Relaxed surfaces of Cr (Im-3m)

Miller indices refer to the conventional cell with roughly a = 2.9 Å. A slab's termination, or an adsorbate's site, needn't be the most stable one. Unless it was free, the lattice is the bulk crystal's, which may come from another functional.

A (110) slab (Cr14), relaxed in r2SCAN:
14
Lattice="2.9614 0 0 0 4.1881 0 0 0 26.8444" pbc="T T F"
Cr 1.481 0 7.144
Cr 0 2.094 7.144
Cr 0 0 9.231
Cr 1.481 2.094 9.231
Cr 1.481 0 11.325
Cr 0 2.094 11.325
Cr 0 0 13.422
Cr 1.481 2.094 13.422
Cr 1.481 0 15.519
Cr 0 2.094 15.519
Cr 0 0 17.613
Cr 1.481 2.094 17.613
Cr 1.481 0 19.701
Cr 0 2.094 19.701

A (211) slab (Cr18), relaxed in r2SCAN:
18
Lattice="4.1881 0 0 0 5.1294 0 0 0 23.952" pbc="T T F"
Cr 0 1.567 7.125
Cr 0 4.132 7.125
Cr 2.094 2.512 8.333
Cr 2.094 5.076 8.333
Cr 0 0.836 9.538
Cr 0 3.401 9.538
Cr 2.094 1.704 10.76
Cr 2.094 4.269 10.76
Cr 0 0 11.976
Cr 0 2.565 11.976
Cr 2.094 0.86 13.192
Cr 2.094 3.425 13.192
Cr 0 1.729 14.414
Cr 0 4.293 14.414
Cr 2.094 0.053 15.619
Cr 2.094 2.618 15.619
Cr 0 0.997 16.827
Cr 0 3.562 16.827

A (100) slab (Cr10), relaxed in r2SCAN:
10
Lattice="2.9614 0 0 0 2.9614 0 0 0 27.6065" pbc="T T F"
Cr 0 0 7.116
Cr 1.481 1.481 8.586
Cr 0 0 10.089
Cr 1.481 1.481 11.574
Cr 0 0 13.06
Cr 1.481 1.481 14.546
Cr 0 0 16.032
Cr 1.481 1.481 17.517
Cr 0 0 19.02
Cr 1.481 1.481 20.491

A (310) slab (Cr22), relaxed in r2SCAN:
22
Lattice="2.9614 0 0 0 9.3649 0 0 0 23.6449" pbc="T T F"
Cr 0 3.631 7.1
Cr 1.481 8.313 7.1
Cr 0 0.872 8.019
Cr 1.481 5.555 8.019
Cr 1.481 2.771 8.993
Cr 0 7.453 8.993
Cr 0 4.672 9.919
Cr 1.481 9.354 9.919
Cr 0 1.872 10.883
Cr 1.481 6.555 10.883
Cr 1.481 3.746 11.822
Cr 0 8.428 11.822
Cr 1.481 0.937 12.762
Cr 0 5.62 12.762
Cr 0 2.82 13.726
Cr 1.481 7.503 13.726
Cr 0 0.039 14.651
Cr 1.481 4.721 14.651
Cr 1.481 1.937 15.626
Cr 0 6.62 15.626
Cr 0 3.861 16.545
Cr 1.481 8.544 16.545

A (321) slab (Cr26), relaxed in r2SCAN:
26
Lattice="5.1294 0 0 1.7098 6.3975 0 0 0 23.7778" pbc="T T F"
Cr 3.309 6.034 7.147
Cr 5.874 6.034 7.147
Cr 1.611 3.644 7.873
Cr 4.175 3.644 7.873
Cr 2.534 1.394 8.74
Cr 5.098 1.394 8.74
Cr 2.541 5.489 9.49
Cr 5.106 5.489 9.49
Cr 3.405 3.209 10.289
Cr 5.97 3.209 10.289
Cr 1.711 0.913 11.102
Cr 4.275 0.913 11.102
Cr 1.71 5.027 11.889
Cr 4.274 5.027 11.889
Cr 2.564 2.743 12.676
Cr 5.129 2.743 12.676
Cr 0.869 0.447 13.489
Cr 3.434 0.447 13.489
Cr 3.443 4.564 14.288
Cr 6.008 4.564 14.288
Cr 1.741 2.262 15.038
Cr 4.305 2.262 15.038
Cr 0.099 0.011 15.904
Cr 2.664 0.011 15.904
Cr 2.675 4.019 16.631
Cr 5.24 4.019 16.631

A (411) slab (Cr30), relaxed in r2SCAN:
30
Lattice="4.1881 0 0 0 8.8843 0 0 0 24.0523" pbc="T T F"
Cr 2.094 2.828 7.08
Cr 0 7.271 7.08
Cr 0 0.929 7.783
Cr 2.094 5.371 7.783
Cr 0 3.416 8.494
Cr 2.094 7.858 8.494
Cr 2.094 1.451 9.205
Cr 0 5.893 9.205
Cr 2.094 3.938 9.901
Cr 0 8.38 9.901
Cr 0 1.974 10.616
Cr 2.094 6.416 10.616
Cr 2.094 0.001 11.325
Cr 0 4.444 11.325
Cr 2.094 2.468 12.026
Cr 0 6.91 12.026
Cr 0 0.492 12.727
Cr 2.094 4.934 12.727
Cr 0 2.962 13.436
Cr 2.094 7.404 13.436
Cr 2.094 0.998 14.151
Cr 0 5.44 14.151
Cr 2.094 3.485 14.847
Cr 0 7.927 14.847
Cr 0 1.52 15.559
Cr 2.094 5.962 15.559
Cr 0 4.007 16.269
Cr 2.094 8.449 16.269
Cr 2.094 2.107 16.972
Cr 0 6.549 16.972

A (110) slab with H added as an adsorbate (Cr40H, net moment 0.1 μB), relaxed in RPBE with the first 24 atoms held:
41
Lattice="5.8119 4.1096 0 -5.8119 4.1096 0 0 0 22.4992" pbc="T T F"
Cr 0 0 5.914
Cr -1.453 2.055 5.914
Cr 1.453 2.055 5.914
Cr -2.906 4.11 5.914
Cr 0 4.11 5.914
Cr 2.906 4.11 5.914
Cr -1.453 6.164 5.914
Cr 1.453 6.164 5.914
Cr -2.906 2.055 7.942
Cr 0 2.055 7.942
Cr 2.906 2.055 7.942
Cr -4.359 4.11 7.942
Cr -1.453 4.11 7.942
Cr 1.453 4.11 7.942
Cr 4.359 4.11 7.942
Cr 0 6.164 7.942
Cr 0 0 10
Cr -1.453 2.055 10
Cr 1.453 2.055 10
Cr -2.906 4.11 10
Cr 0 4.11 10
Cr 2.906 4.11 10
Cr -1.453 6.164 10
Cr 1.453 6.164 10
Cr -0.002 2.054 12.058
Cr -4.359 4.109 12.058
Cr -1.451 4.11 12.056
Cr 1.453 4.11 12.053
Cr 4.357 4.11 12.056
Cr -2.904 6.163 12.058
Cr 0.001 6.162 12.058
Cr 2.905 6.162 12.058
Cr -1.447 2.039 14.088
Cr 1.453 2.086 14.082
Cr -5.788 4.103 14.108
Cr -2.929 4.103 14.108
Cr -0.003 4.117 14.079
Cr 2.909 4.117 14.079
Cr -1.459 6.148 14.088
Cr 1.453 6.137 14.077
H -4.359 3.475 15.194

A (110) slab with H added as an adsorbate (Cr40H, net moment 0.2 μB), relaxed in RPBE with the first 24 atoms held:
41
Lattice="5.8119 4.1096 0 -5.8119 4.1096 0 0 0 22.4992" pbc="T T F"
Cr 0 0 5.914
Cr -1.453 2.055 5.914
Cr 1.453 2.055 5.914
Cr -2.906 4.11 5.914
Cr 0 4.11 5.914
Cr 2.906 4.11 5.914
Cr -1.453 6.164 5.914
Cr 1.453 6.164 5.914
Cr -2.906 2.055 7.942
Cr 0 2.055 7.942
Cr 2.906 2.055 7.942
Cr -4.359 4.11 7.942
Cr -1.453 4.11 7.942
Cr 1.453 4.11 7.942
Cr 4.359 4.11 7.942
Cr 0 6.164 7.942
Cr 0 0 10
Cr -1.453 2.055 10
Cr 1.453 2.055 10
Cr -2.906 4.11 10
Cr 0 4.11 10
Cr 2.906 4.11 10
Cr -1.453 6.164 10
Cr 1.453 6.164 10
Cr -0.008 2.055 12.049
Cr 0.008 6.164 12.049
Cr -2.906 2.055 12.07
Cr 2.906 2.055 12.053
Cr -4.358 4.109 12.059
Cr -1.454 4.109 12.059
Cr 1.454 4.11 12.059
Cr 4.358 4.11 12.059
Cr 0 0 14.087
Cr -1.451 2.055 14.081
Cr 1.448 2.055 14.081
Cr -2.906 4.115 14.11
Cr 0 4.11 14.087
Cr 2.906 4.104 14.11
Cr -1.448 6.164 14.081
Cr 1.451 6.164 14.081
H 2.906 2.055 15.189
